Relaxed structures: P63/m Ba4Ta2O9(0001) on I-42d CuGaS2(101)

4 cells of Ba4Ta2O9(0001) on 4 of CuGaS2(101), with [1-100] along [010]; the film is strained by +0.9% and −3.4% in the plane and +1.3% along its normal. The learned potential PET-MAD placed the film on the substrate, for up to three pairs of terminations. DFT then relaxed up to 6 Å on each side of the interface, with the rest of the substrate held and the rest of the film rigid, and the same atoms of each slab alone.

The interface (48 Ba, 40 Cu, 40 Ga, 108 O, 80 S and 24 Ta atoms), relaxed in r2SCAN+rVV10:
340
Lattice="-10.611 0 0 0 -11.7306 0 0 0 61.44" pbc="T T F"
S -6.631 -6.7 6.582
S -1.326 -6.7 6.582
S -9.284 -0.834 6.582
S -3.979 -0.834 6.582
S -9.345 -8.995 7.569
S -4.04 -8.995 7.569
S -6.692 -3.13 7.569
S -1.387 -3.13 7.569
Ga -8.339 -10.96 7.708
Ga -3.034 -10.96 7.708
Ga -5.686 -5.095 7.708
Ga -0.381 -5.095 7.708
Ga -7.966 -7.337 8.262
Ga -2.661 -7.337 8.262
Ga -5.313 -1.472 8.262
Ga -0.008 -1.472 8.262
S -6.557 -11.36 8.991
S -1.252 -11.36 8.991
S -9.21 -5.494 8.991
S -3.904 -5.494 8.991
Cu -10.512 -9.556 9.451
Cu -5.207 -9.556 9.451
Cu -7.859 -3.69 9.451
Cu -2.554 -3.69 9.451
S -6.644 -7.858 10.092
S -1.339 -7.858 10.092
S -9.297 -1.992 10.092
S -3.992 -1.992 10.092
Cu -5.339 -6.085 10.673
Cu -0.033 -6.085 10.673
Cu -7.991 -0.22 10.673
Cu -2.686 -0.22 10.673
S -9.284 -10.161 11.285
S -3.979 -10.161 11.285
S -6.631 -4.296 11.285
S -1.326 -4.296 11.285
Ga -7.958 -8.399 11.874
Ga -2.653 -8.399 11.874
Ga -5.306 -2.533 11.874
Ga 0 -2.533 11.874
S -9.287 -6.632 12.466
S -3.982 -6.632 12.466
S -6.634 -0.767 12.466
S -1.329 -0.767 12.466
Ga -5.306 -10.731 13.057
Ga 0 -10.731 13.057
Ga -7.958 -4.866 13.057
Ga -2.653 -4.866 13.057
S -6.632 -8.964 13.651
S -1.326 -8.964 13.651
S -9.285 -3.099 13.651
S -3.979 -3.099 13.651
Cu -5.306 -7.199 14.24
Cu 0 -7.199 14.24
Cu -7.958 -1.333 14.24
Cu -2.653 -1.333 14.24
S -9.282 -11.298 14.832
S -3.977 -11.298 14.832
S -6.629 -5.433 14.832
S -1.324 -5.433 14.832
Cu -7.958 -9.531 15.423
Cu -2.653 -9.531 15.423
Cu -5.306 -3.666 15.423
Cu 0 -3.666 15.423
S -9.285 -7.766 16.012
S -3.979 -7.766 16.012
S -6.632 -1.901 16.012
S -1.326 -1.901 16.012
Ga -7.958 -5.999 16.606
Ga -2.653 -5.999 16.606
Ga -5.306 -0.134 16.606
Ga 0 -0.134 16.606
S -6.634 -10.098 17.198
S -1.329 -10.098 17.198
S -9.287 -4.233 17.198
S -3.982 -4.233 17.198
Ga -5.306 -8.332 17.789
Ga 0 -8.332 17.789
Ga -7.958 -2.466 17.789
Ga -2.653 -2.466 17.789
S -6.632 -6.564 18.383
S -1.326 -6.564 18.383
S -9.285 -0.699 18.383
S -3.979 -0.699 18.383
Cu -7.958 -10.665 18.972
Cu -2.653 -10.665 18.972
Cu -5.306 -4.799 18.972
Cu 0 -4.799 18.972
S -9.282 -8.898 19.564
S -3.977 -8.898 19.564
S -6.629 -3.033 19.564
S -1.324 -3.033 19.564
Cu -7.958 -7.132 20.155
Cu -2.653 -7.132 20.155
Cu -5.306 -1.267 20.155
Cu 0 -1.267 20.155
S -6.632 -11.232 20.744
S -1.326 -11.232 20.744
S -9.285 -5.367 20.744
S -3.979 -5.367 20.744
Ga -5.306 -9.465 21.338
Ga 0 -9.465 21.338
Ga -7.958 -3.599 21.338
Ga -2.653 -3.599 21.338
S -6.634 -7.698 21.929
S -1.329 -7.698 21.929
S -9.287 -1.833 21.929
S -3.982 -1.833 21.929
Ga -5.306 -5.932 22.521
Ga 0 -5.932 22.521
Ga -7.958 -0.067 22.521
Ga -2.653 -0.067 22.521
S -9.285 -10.03 23.115
S -3.979 -10.03 23.115
S -6.632 -4.165 23.115
S -1.326 -4.165 23.115
Cu -7.958 -8.265 23.704
Cu -2.653 -8.265 23.704
Cu -5.306 -2.4 23.704
Cu 0 -2.4 23.704
S -9.277 -6.512 24.31
S -3.96 -6.481 24.27
S -6.617 -0.623 24.289
S -1.309 -0.63 24.284
Cu -10.578 -10.617 24.901
Cu -5.297 -10.594 24.919
Cu -7.98 -4.722 24.861
Cu -2.623 -4.734 24.96
S -1.27 -8.814 25.396
S -6.671 -8.85 25.482
S -3.998 -2.971 25.479
S -9.256 -2.939 25.452
Ga -5.396 -7.037 25.949
Ga -10.537 -7.126 26.146
Ga -7.925 -1.21 26.082
Ga -2.614 -1.246 26.051
S -9.227 -11.136 26.649
S -6.671 -5.288 26.637
S -1.131 -5.243 26.63
S -3.918 -11.18 26.66
Ga -2.524 -9.404 27.183
Ga -5.415 -3.45 27.257
Ga -7.875 -9.418 27.402
Ga -10.229 -3.591 27.448
S -3.914 -7.566 27.642
Cu -3.049 -5.399 27.646
S -1.134 -1.746 27.791
S -6.73 -1.749 27.923
Cu -5.657 -11.489 27.99
Cu -0.318 -11.362 28.036
S -9.275 -7.695 28.017
Cu -8.237 -5.684 28.135
Cu -5.372 -8.712 28.696
Cu -2.533 -3.101 28.673
S -1.478 -9.798 29.082
S -4.311 -4.177 29.097
S -6.838 -10.103 29.29
S -9.362 -4.255 29.373
Cu -10.249 -8.597 29.816
Ba -3.007 -0.455 30.429
Ba -2.63 -6.572 30.523
Cu -8.241 -3.416 31.038
O -10.436 -8.764 31.686
O -2.235 -2.329 31.91
O -4.673 -6.117 32.037
O -7.147 -2.058 31.991
O -1.621 -11.025 32.14
O -7.12 -7.812 32.121
O -1.517 -5.16 32.14
O -7.369 -4.919 32.113
O -4.814 -0.273 32.057
O -7.558 -10.912 32.236
O -2.601 -8.287 32.178
O -9.996 -3.15 32.183
Ba -4.976 -9.32 32.411
Ba -9.695 -6.305 32.384
Ba -4.725 -3.42 32.42
Ba -9.862 -0.514 32.37
Ta -1.21 -9.338 32.914
Ta -6.362 -6.313 32.899
Ta -1.089 -3.474 32.916
Ta -6.514 -0.549 32.919
O -0.081 -10.441 34.325
O -0.585 -7.907 34.316
O -5.86 -10.833 34.43
O -2.629 -9.63 34.45
Ba -8.158 -9.293 34.38
O -5.458 -7.562 34.383
O -7.929 -6.522 34.408
Ba -2.887 -6.396 34.427
O -5.783 -4.939 34.436
O -0.114 -4.624 34.437
O -2.63 -3.689 34.359
O -0.598 -2.009 34.379
O -5.488 -1.725 34.379
O -7.971 -0.782 34.425
Ba -2.898 -0.551 34.428
Ba -8.168 -3.474 34.47
Ta -1.107 -9.315 35.881
Ta -6.409 -6.373 35.886
Ta -1.097 -3.448 35.883
Ta -6.409 -0.506 35.891
Ba -4.62 -9.291 36.344
Ba -9.925 -6.359 36.344
Ba -4.62 -3.426 36.344
Ba -9.925 -0.493 36.344
O -7.585 -11.036 36.729
O -1.576 -10.92 36.729
O -2.279 -8.104 36.729
O -6.882 -7.987 36.729
O -7.585 -5.171 36.729
O -1.576 -5.054 36.729
O -2.279 -2.238 36.729
O -6.882 -2.122 36.729
O -10.074 -8.971 36.765
O -4.769 -6.039 36.765
O -10.074 -3.106 36.765
O -4.769 -0.173 36.765
Ba -8.168 -9.306 38.555
Ba -2.863 -6.373 38.555
Ba -8.168 -3.441 38.555
Ba -2.863 -0.508 38.555
O -6.269 -9.64 40.348
O -0.964 -6.708 40.348
O -6.269 -3.775 40.348
O -0.964 -0.842 40.348
O -9.465 -10.626 40.371
O -3.453 -10.507 40.377
O -4.159 -7.693 40.371
O -8.758 -7.575 40.377
O -9.465 -4.76 40.371
O -3.453 -4.642 40.377
O -4.159 -1.828 40.371
O -8.758 -1.709 40.377
Ba -1.113 -9.319 40.765
Ba -6.418 -6.386 40.765
Ba -1.113 -3.453 40.765
Ba -6.418 -0.521 40.765
Ta -4.629 -9.3 41.225
Ta -9.934 -6.367 41.225
Ta -4.629 -3.435 41.225
Ta -9.934 -0.502 41.225
O -0.316 -11.06 42.714
O -5.167 -10.738 42.715
Ba -8.184 -9.278 42.714
O -3.106 -9.041 42.713
O -5.622 -8.127 42.714
O -10.472 -7.805 42.715
Ba -2.878 -6.345 42.714
O -8.412 -6.109 42.713
O -0.316 -5.194 42.714
O -5.167 -4.872 42.715
Ba -8.184 -3.413 42.714
O -3.106 -3.176 42.713
O -5.622 -2.262 42.714
O -10.472 -1.94 42.715
Ba -2.878 -0.48 42.714
O -8.412 -0.243 42.713
Ta -4.63 -9.299 44.202
Ta -9.935 -6.367 44.202
Ta -4.63 -3.434 44.202
Ta -9.935 -0.501 44.202
Ba -1.111 -9.319 44.666
Ba -6.416 -6.386 44.666
Ba -1.111 -3.453 44.666
Ba -6.416 -0.521 44.666
O -3.452 -10.506 45.05
O -8.757 -7.573 45.05
O -3.452 -4.641 45.05
O -8.757 -1.708 45.05
O -9.465 -10.626 45.058
O -6.269 -9.639 45.081
O -4.159 -7.693 45.058
O -0.964 -6.707 45.081
O -9.465 -4.761 45.058
O -6.269 -3.774 45.081
O -4.159 -1.828 45.058
O -0.964 -0.841 45.081
Ba -8.169 -9.304 46.873
Ba -2.863 -6.372 46.873
Ba -8.169 -3.439 46.873
Ba -2.863 -0.506 46.873
O -7.588 -11.04 48.695
O -1.577 -10.923 48.701
O -10.078 -8.976 48.655
O -2.282 -8.107 48.695
O -6.883 -7.99 48.701
O -4.772 -6.043 48.655
O -7.588 -5.174 48.695
O -1.577 -5.058 48.701
O -10.078 -3.11 48.655
O -2.282 -2.241 48.695
O -6.883 -2.125 48.701
O -4.772 -0.178 48.655
Ba -4.622 -9.291 49.08
Ba -9.927 -6.359 49.08
Ba -4.622 -3.426 49.08
Ba -9.927 -0.493 49.08
Ta -1.103 -9.311 49.543
Ta -6.408 -6.378 49.543
Ta -1.103 -3.446 49.543
Ta -6.408 -0.513 49.543
Ba -8.157 -9.329 50.946
Ba -8.157 -3.464 50.946
O -0.082 -10.496 51.004
O -2.599 -9.527 51.043
O -0.488 -7.873 50.985
O -5.418 -7.569 51.026
O -7.939 -6.654 51.046
O -0.082 -4.63 51.004
O -2.599 -3.662 51.043
O -0.488 -2.008 50.985
O -5.418 -1.704 51.026
O -7.939 -0.788 51.046
O -5.915 -10.842 51.078
O -5.915 -4.977 51.078
Ba -2.855 -6.401 51.168
Ba -2.855 -0.536 51.168
Ta -1.058 -9.3 52.514
Ta -6.393 -6.45 52.535
Ta -1.058 -3.435 52.514
Ta -6.393 -0.585 52.535
Ba -10.083 -6.366 52.929
Ba -10.083 -0.501 52.929
Ba -4.38 -9.337 53.066
Ba -4.38 -3.471 53.066
O -1.663 -10.842 53.319
O -6.775 -8.176 53.328
O -2.081 -7.988 53.303
O -1.663 -4.977 53.319
O -6.775 -2.311 53.328
O -2.081 -2.123 53.303
O -9.938 -9.045 53.374
O -4.799 -6.033 53.356
O -9.938 -3.179 53.374
O -4.799 -0.168 53.356
O -7.657 -11.3 53.601
O -7.657 -5.435 53.601
Ba -8.123 -9.325 54.89
Ba -8.123 -3.46 54.89

The strained slab of P63/m Ba4Ta2O9(0001) alone (48 Ba, 108 O and 24 Ta atoms), relaxed in r2SCAN+rVV10:
180
Lattice="-10.611 0 0 0 -11.7306 0 0 0 38.4" pbc="T T F"
Ba -2.806 -6.406 7.031
Ba -2.806 -0.54 7.031
O -2.363 -8.385 8.3
O -2.362 -2.52 8.3
O -10.116 -8.963 8.531
O -4.636 -6.106 8.532
O -10.115 -3.098 8.532
O -4.636 -0.242 8.532
O -1.47 -11.112 8.585
O -7.398 -10.918 8.615
O -6.974 -7.907 8.591
O -1.47 -5.246 8.584
O -7.398 -5.053 8.615
O -6.974 -2.042 8.591
Ba -9.687 -6.405 8.881
Ba -9.688 -0.539 8.882
Ba -4.786 -9.295 9.01
Ba -4.786 -3.429 9.01
Ta -1.086 -9.381 9.372
Ta -6.367 -6.366 9.4
Ta -1.086 -3.516 9.372
Ta -6.367 -0.501 9.4
Ba -8.153 -9.335 10.774
O -0.609 -7.907 10.82
Ba -8.153 -3.469 10.774
O -0.609 -2.042 10.82
O -5.796 -10.809 10.929
O -0.109 -10.498 10.879
O -2.634 -9.579 10.861
O -5.391 -7.558 10.908
O -7.905 -6.595 10.881
O -5.796 -4.943 10.929
O -0.109 -4.633 10.878
O -2.634 -3.714 10.861
O -5.391 -1.693 10.908
O -7.905 -0.73 10.881
Ba -2.861 -6.394 10.987
Ba -2.861 -0.529 10.986
Ta -1.094 -9.308 12.361
Ta -6.405 -6.373 12.384
Ta -1.094 -3.443 12.361
Ta -6.405 -0.507 12.384
Ba -4.617 -9.288 12.831
Ba -9.922 -6.356 12.831
Ba -4.617 -3.423 12.831
Ba -9.922 -0.49 12.831
O -7.582 -11.033 13.216
O -1.573 -10.917 13.216
O -2.276 -8.1 13.216
O -6.879 -7.984 13.216
O -7.582 -5.168 13.216
O -1.573 -5.051 13.216
O -2.276 -2.235 13.216
O -6.879 -2.119 13.216
O -10.072 -8.968 13.253
O -4.766 -6.035 13.253
O -10.072 -3.103 13.253
O -4.766 -0.17 13.253
Ba -8.165 -9.303 15.042
Ba -2.86 -6.37 15.042
Ba -8.165 -3.438 15.042
Ba -2.86 -0.505 15.042
O -6.266 -9.637 16.835
O -0.961 -6.705 16.835
O -6.266 -3.772 16.835
O -0.961 -0.839 16.835
O -9.462 -10.622 16.858
O -3.45 -10.504 16.865
O -4.156 -7.69 16.858
O -8.755 -7.572 16.865
O -9.462 -4.757 16.858
O -3.45 -4.639 16.865
O -4.156 -1.825 16.858
O -8.755 -1.706 16.865
Ba -1.11 -9.315 17.253
Ba -6.415 -6.383 17.253
Ba -1.11 -3.45 17.253
Ba -6.415 -0.517 17.253
Ta -4.626 -9.297 17.712
Ta -9.931 -6.364 17.712
Ta -4.626 -3.431 17.712
Ta -9.931 -0.499 17.712
O -0.313 -11.056 19.201
O -5.164 -10.734 19.202
Ba -8.181 -9.275 19.201
O -3.103 -9.038 19.2
O -5.619 -8.124 19.201
O -10.469 -7.802 19.202
Ba -2.875 -6.342 19.201
O -8.409 -6.106 19.2
O -0.313 -5.191 19.201
O -5.164 -4.869 19.202
Ba -8.181 -3.409 19.201
O -3.103 -3.173 19.2
O -5.619 -2.258 19.201
O -10.469 -1.936 19.202
Ba -2.875 -0.477 19.201
O -8.409 -0.24 19.2
Ta -4.627 -9.296 20.689
Ta -9.932 -6.364 20.689
Ta -4.627 -3.431 20.689
Ta -9.932 -0.498 20.689
Ba -1.108 -9.316 21.154
Ba -6.413 -6.383 21.154
Ba -1.108 -3.45 21.154
Ba -6.413 -0.517 21.154
O -9.462 -10.623 21.546
O -3.449 -10.503 21.537
O -4.156 -7.69 21.546
O -8.754 -7.57 21.537
O -9.462 -4.757 21.546
O -3.449 -4.638 21.537
O -4.156 -1.825 21.546
O -8.754 -1.705 21.537
O -6.266 -9.636 21.569
O -0.961 -6.703 21.569
O -6.266 -3.771 21.569
O -0.961 -0.838 21.569
Ba -8.166 -9.301 23.36
Ba -2.861 -6.368 23.36
Ba -8.166 -3.436 23.36
Ba -2.861 -0.503 23.36
O -10.075 -8.972 25.142
O -4.769 -6.04 25.142
O -10.075 -3.107 25.142
O -4.769 -0.174 25.142
O -7.585 -11.036 25.182
O -1.574 -10.92 25.189
O -2.279 -8.104 25.182
O -6.88 -7.987 25.189
O -7.585 -5.171 25.182
O -1.574 -5.055 25.189
O -2.279 -2.238 25.182
O -6.88 -2.122 25.189
Ba -4.619 -9.288 25.567
Ba -9.924 -6.355 25.567
Ba -4.619 -3.423 25.567
Ba -9.924 -0.49 25.567
Ta -1.1 -9.308 26.031
Ta -6.405 -6.375 26.031
Ta -1.1 -3.442 26.031
Ta -6.405 -0.51 26.031
Ba -8.154 -9.326 27.433
Ba -8.154 -3.461 27.433
O -0.08 -10.493 27.491
O -2.596 -9.524 27.53
O -0.485 -7.87 27.472
O -5.415 -7.566 27.513
O -7.936 -6.65 27.533
O -0.08 -4.627 27.491
O -2.596 -3.659 27.53
O -0.485 -2.005 27.472
O -5.415 -1.701 27.513
O -7.936 -0.785 27.533
O -5.913 -10.839 27.566
O -5.913 -4.973 27.566
Ba -2.852 -6.398 27.655
Ba -2.852 -0.533 27.655
Ta -1.055 -9.297 29.001
Ta -6.39 -6.447 29.023
Ta -1.055 -3.431 29.001
Ta -6.39 -0.582 29.023
Ba -10.08 -6.363 29.417
Ba -10.08 -0.498 29.417
Ba -4.377 -9.333 29.553
Ba -4.377 -3.468 29.553
O -1.66 -10.839 29.806
O -6.772 -8.173 29.816
O -2.079 -7.985 29.791
O -4.796 -6.03 29.843
O -1.66 -4.974 29.806
O -6.772 -2.308 29.816
O -2.079 -2.12 29.791
O -4.796 -0.165 29.843
O -9.935 -9.041 29.862
O -9.935 -3.176 29.862
O -7.654 -11.297 30.089
O -7.654 -5.432 30.089
Ba -8.12 -9.322 31.378
Ba -8.12 -3.456 31.378

The interface (48 Ba, 40 Cu, 40 Ga, 108 O, 80 S and 24 Ta atoms), relaxed in r2SCAN+rVV10:
340
Lattice="-10.611 0 0 0 -11.7306 0 0 0 64" pbc="T T F"
S -6.952 -10.168 7.543
S -1.647 -10.168 7.543
S -9.605 -4.302 7.543
S -4.299 -4.302 7.543
Cu -5.378 -11.464 8.097
Cu -0.073 -11.464 8.097
Cu -8.031 -5.598 8.097
Cu -2.726 -5.598 8.097
Cu -5.611 -8.877 8.749
Cu -0.305 -8.877 8.749
Cu -8.263 -3.011 8.749
Cu -2.958 -3.011 8.749
S -6.537 -6.78 9.049
S -1.231 -6.78 9.049
S -9.19 -0.915 9.049
S -3.884 -0.915 9.049
Ga -7.873 -10.775 9.5
Ga -2.568 -10.775 9.5
Ga -10.526 -4.91 9.5
Ga -5.22 -4.91 9.5
S -9.251 -9.046 10.205
S -3.945 -9.046 10.205
S -6.598 -3.18 10.205
S -1.292 -3.18 10.205
Ga -7.966 -7.245 10.795
Ga -2.66 -7.245 10.795
Ga -5.313 -1.379 10.795
Ga -0.008 -1.379 10.795
S -6.64 -11.351 11.379
S -1.335 -11.351 11.379
S -9.293 -5.485 11.379
S -3.987 -5.485 11.379
Cu -5.305 -9.592 11.957
Cu 0.001 -9.592 11.957
Cu -7.958 -3.727 11.957
Cu -2.652 -3.727 11.957
S -6.629 -7.832 12.556
S -1.324 -7.832 12.556
S -9.282 -1.967 12.556
S -3.977 -1.967 12.556
Cu -5.306 -6.066 13.147
Cu 0 -6.066 13.147
Cu -7.958 -0.2 13.147
Cu -2.653 -0.2 13.147
S -9.285 -10.166 13.737
S -3.979 -10.166 13.737
S -6.632 -4.301 13.737
S -1.326 -4.301 13.737
Ga -7.958 -8.399 14.33
Ga -2.653 -8.399 14.33
Ga -5.306 -2.533 14.33
Ga 0 -2.533 14.33
S -9.287 -6.632 14.922
S -3.982 -6.632 14.922
S -6.634 -0.767 14.922
S -1.329 -0.767 14.922
Ga -5.306 -10.731 15.513
Ga 0 -10.731 15.513
Ga -7.958 -4.866 15.513
Ga -2.653 -4.866 15.513
S -6.632 -8.964 16.107
S -1.326 -8.964 16.107
S -9.285 -3.099 16.107
S -3.979 -3.099 16.107
Cu -5.306 -7.199 16.696
Cu 0 -7.199 16.696
Cu -7.958 -1.333 16.696
Cu -2.653 -1.333 16.696
S -9.282 -11.298 17.288
S -3.977 -11.298 17.288
S -6.629 -5.433 17.288
S -1.324 -5.433 17.288
Cu -7.958 -9.531 17.879
Cu -2.653 -9.531 17.879
Cu -5.306 -3.666 17.879
Cu 0 -3.666 17.879
S -9.285 -7.766 18.468
S -3.979 -7.766 18.468
S -6.632 -1.901 18.468
S -1.326 -1.901 18.468
Ga -7.958 -5.999 19.062
Ga -2.653 -5.999 19.062
Ga -5.306 -0.134 19.062
Ga 0 -0.134 19.062
S -6.634 -10.098 19.654
S -1.329 -10.098 19.654
S -9.287 -4.233 19.654
S -3.982 -4.233 19.654
Ga -5.306 -8.332 20.245
Ga 0 -8.332 20.245
Ga -7.958 -2.466 20.245
Ga -2.653 -2.466 20.245
S -6.632 -6.564 20.839
S -1.326 -6.564 20.839
S -9.285 -0.699 20.839
S -3.979 -0.699 20.839
Cu -7.958 -10.665 21.428
Cu -2.653 -10.665 21.428
Cu -5.306 -4.799 21.428
Cu 0 -4.799 21.428
S -9.282 -8.898 22.02
S -3.977 -8.898 22.02
S -6.629 -3.033 22.02
S -1.324 -3.033 22.02
Cu -7.958 -7.132 22.611
Cu -2.653 -7.132 22.611
Cu -5.306 -1.267 22.611
Cu 0 -1.267 22.611
S -6.632 -11.232 23.2
S -1.326 -11.232 23.2
S -9.285 -5.367 23.2
S -3.979 -5.367 23.2
Ga -5.306 -9.465 23.794
Ga 0 -9.465 23.794
Ga -7.958 -3.599 23.794
Ga -2.653 -3.599 23.794
S -6.634 -7.698 24.386
S -1.329 -7.698 24.386
S -9.287 -1.833 24.386
S -3.982 -1.833 24.386
Ga -10.585 -5.945 24.994
Ga -5.309 -5.932 24.972
Ga -7.94 -0.073 25
Ga -2.643 -0.074 24.981
S -9.273 -10.042 25.577
S -3.981 -10.037 25.576
S -6.615 -4.157 25.567
S -1.314 -4.165 25.554
Cu -7.917 -8.295 26.192
Cu -2.656 -8.267 26.229
Cu -10.583 -2.412 26.204
Cu -5.332 -2.35 26.177
S -9.205 -6.485 26.736
S -4.051 -6.528 26.772
S -6.63 -0.577 26.801
S -1.325 -0.645 26.762
Cu -2.722 -4.769 27.266
Cu -10.492 -10.709 27.415
Cu -5.274 -10.546 27.423
Cu -7.823 -4.775 27.431
S -1.164 -8.859 27.84
S -9.076 -2.897 27.845
S -3.98 -2.982 27.908
S -6.639 -8.804 28.022
Ga -2.681 -1.172 28.547
Ga -10.487 -7.042 28.558
Ga -5.338 -6.963 28.678
Ga -7.863 -1.064 28.725
Ga -3.082 -9.145 28.929
S -1.286 -5.318 28.942
Ga -0.26 -3.358 29.009
S -3.994 -11.175 29.22
S -9.347 -11.181 29.33
Ga -5.692 -3.296 29.346
S -6.692 -5.286 29.353
Ga -8.297 -9.227 29.518
S -1.364 -1.918 30.23
S -3.943 -7.664 30.283
S -9.357 -7.544 30.418
S -6.653 -1.714 30.48
Ba -1.896 -10.765 31.969
Ba -2.058 -4.955 32.019
O -2.429 -8.823 33.281
O -5.198 -2.423 33.326
O -8.418 -9.33 33.403
O -0.133 -5.265 33.449
O -2.37 -3.056 33.441
O -0.113 -11.119 33.507
O -5.303 -8.274 33.461
O -8.411 -3.445 33.508
O -7.951 -0.438 33.539
O -3.24 -0.278 33.5
O -7.999 -6.307 33.558
O -3.384 -6.111 33.577
Ba -5.647 -10.832 33.795
Ba -5.729 -4.943 33.825
Ba 0.001 -7.914 33.92
Ba -10.606 -2.037 33.916
Ta -8.979 -10.84 34.316
Ta -3.73 -7.848 34.324
Ta -9.038 -4.98 34.324
Ta -3.691 -1.98 34.307
Ba -7.253 -7.871 35.723
Ba -7.259 -2.014 35.742
O -7.481 -10.597 35.795
O -9.965 -9.635 35.816
O -4.19 -9.317 35.763
O -2.172 -7.616 35.81
O -4.72 -6.731 35.831
O -7.499 -4.742 35.817
O -10.006 -3.779 35.827
O -4.218 -3.425 35.759
O -2.164 -1.734 35.84
O -4.699 -0.85 35.779
Ba -1.919 -10.807 35.907
O -9.608 -6.394 35.862
Ba -1.939 -4.931 35.897
O -9.58 -0.532 35.863
Ta -9.005 -10.827 37.309
Ta -3.701 -7.887 37.298
Ta -9.005 -4.963 37.312
Ta -3.696 -2.024 37.293
Ba -5.487 -10.842 37.762
Ba -0.182 -7.91 37.762
Ba -5.487 -4.977 37.762
Ba -0.182 -2.044 37.762
O -8.53 -9.214 38.148
O -2.522 -9.098 38.147
O -3.225 -6.281 38.148
O -7.827 -6.165 38.147
O -8.53 -3.349 38.148
O -2.522 -3.232 38.147
O -3.225 -0.416 38.148
O -7.827 -0.299 38.147
O -0.032 -11.162 38.184
O -5.338 -8.23 38.184
O -0.032 -5.297 38.184
O -5.338 -2.365 38.184
Ba -1.938 -10.828 39.973
Ba -7.244 -7.895 39.973
Ba -1.938 -4.962 39.973
Ba -7.244 -2.03 39.973
O -3.837 -10.493 41.767
O -6.654 -9.626 41.796
O -0.642 -9.508 41.789
O -9.143 -7.561 41.767
O -1.349 -6.694 41.796
O -5.947 -6.575 41.789
O -3.837 -4.628 41.767
O -6.654 -3.761 41.796
O -0.642 -3.643 41.789
O -9.143 -1.695 41.767
O -1.349 -0.828 41.796
O -5.947 -0.71 41.789
Ba -8.994 -10.815 42.184
Ba -3.689 -7.882 42.184
Ba -8.994 -4.95 42.184
Ba -3.689 -2.017 42.184
Ta -5.478 -10.834 42.644
Ta -0.172 -7.901 42.644
Ta -5.478 -4.968 42.644
Ta -0.172 -2.036 42.644
O -7.001 -11.092 44.131
Ba -1.923 -10.856 44.133
O -4.94 -9.396 44.133
O -9.791 -9.074 44.133
O -1.695 -8.16 44.131
Ba -7.229 -7.923 44.133
O -10.246 -6.463 44.133
O -4.485 -6.141 44.133
O -7.001 -5.227 44.131
Ba -1.923 -4.99 44.133
O -4.94 -3.531 44.133
O -9.791 -3.209 44.133
O -1.695 -2.294 44.131
Ba -7.229 -2.058 44.133
O -10.246 -0.598 44.133
O -4.485 -0.276 44.133
Ta -5.477 -10.834 45.62
Ta -0.172 -7.902 45.62
Ta -5.477 -4.969 45.62
Ta -0.172 -2.036 45.62
Ba -8.996 -10.815 46.085
Ba -3.69 -7.882 46.085
Ba -8.996 -4.95 46.085
Ba -3.69 -2.017 46.085
O -3.838 -10.494 46.5
O -6.655 -9.628 46.468
O -0.642 -9.508 46.477
O -9.143 -7.562 46.5
O -1.349 -6.695 46.468
O -5.948 -6.575 46.477
O -3.838 -4.629 46.5
O -6.655 -3.762 46.468
O -0.642 -3.642 46.477
O -9.143 -1.696 46.5
O -1.349 -0.83 46.468
O -5.948 -0.71 46.477
Ba -1.938 -10.829 48.291
Ba -7.243 -7.897 48.291
Ba -1.938 -4.964 48.291
Ba -7.243 -2.031 48.291
O -0.029 -11.158 50.073
O -8.53 -9.211 50.12
O -2.519 -9.094 50.113
O -5.335 -8.225 50.073
O -3.224 -6.278 50.12
O -7.825 -6.162 50.113
O -0.029 -5.293 50.073
O -8.53 -3.345 50.12
O -2.519 -3.229 50.113
O -5.335 -2.36 50.073
O -3.224 -0.413 50.12
O -7.825 -0.296 50.113
Ba -5.485 -10.842 50.498
Ba -0.18 -7.91 50.498
Ba -5.485 -4.977 50.498
Ba -0.18 -2.044 50.498
Ta -9.004 -10.823 50.962
Ta -3.699 -7.89 50.962
Ta -9.004 -4.957 50.962
Ta -3.699 -2.025 50.962
O -9.995 -9.632 52.444
O -4.313 -9.328 52.403
Ba -7.255 -7.872 52.364
O -4.719 -6.705 52.423
O -9.995 -3.767 52.444
O -4.313 -3.462 52.403
Ba -7.255 -2.006 52.364
O -4.719 -0.84 52.423
O -7.473 -10.547 52.464
O -2.203 -7.674 52.461
O -9.497 -6.359 52.497
O -7.473 -4.682 52.464
O -2.203 -1.808 52.461
O -9.497 -0.494 52.497
Ba -1.946 -10.8 52.586
Ba -1.946 -4.934 52.586
Ta -3.744 -7.901 53.932
Ta -3.744 -2.036 53.932
Ta -9.019 -10.751 53.954
Ta -9.019 -4.885 53.954
Ba -5.329 -10.835 54.348
Ba -5.329 -4.97 54.348
Ba -0.421 -7.864 54.484
Ba -0.421 -1.999 54.484
O -2.72 -9.213 54.722
O -8.637 -9.025 54.747
O -3.138 -6.359 54.737
O -2.72 -3.348 54.722
O -8.637 -3.16 54.747
O -3.138 -0.493 54.737
O -0.002 -11.168 54.775
O -5.474 -8.156 54.793
O -0.002 -5.302 54.775
O -5.474 -2.291 54.793
O -7.755 -5.901 55.02
O -7.755 -0.035 55.02
Ba -7.289 -7.876 56.309
Ba -7.289 -2.011 56.309
